Relaxed crystal structures

MoAl3 (C2/m), relaxed in r2SCAN:
{"group": "C2/m", "cell": {"a": 16.373, "b": 3.585, "c": 8.345, "beta": 102.07}, "sites": [["Mo", "4i", 0.0734, 0, 0.1788], ["Mo", "4i", 0.3048, 0, 0.272], ["Al", "4i", 0.5657, 0, 0.4201], ["Al", "4i", 0.1889, 0, 0.4799], ["Al", "4i", 0.8125, 0, 0.0302], ["Al", "4i", 0.6875, 0, 0.2205], ["Al", "4i", 0.9345, 0, 0.3224], ["Al", "4i", 0.4401, 0, 0.0842]]}

MoPt3 (Pmmm), relaxed in r2SCAN:
{"group": "Pmmm", "cell": {"a": 2.768, "b": 3.973, "c": 5.521}, "sites": [["Mo", "1a", 0, 0, 0], ["Pt", "1c", 0, 0, 0.5], ["Pt", "2t", 0.5, 0.5, 0.2419]]}

MoIr3 (Pmmn), relaxed in r2SCAN:
{"group": "Pmmn", "origin": 2, "cell": {"a": 5.517, "b": 4.358, "c": 4.799}, "sites": [["Mo", "2a", 0.25, 0.25, 0.6678], ["Ir", "2b", 0.25, 0.75, 0.334], ["Ir", "4f", 0.0045, 0.25, 0.1697]]}
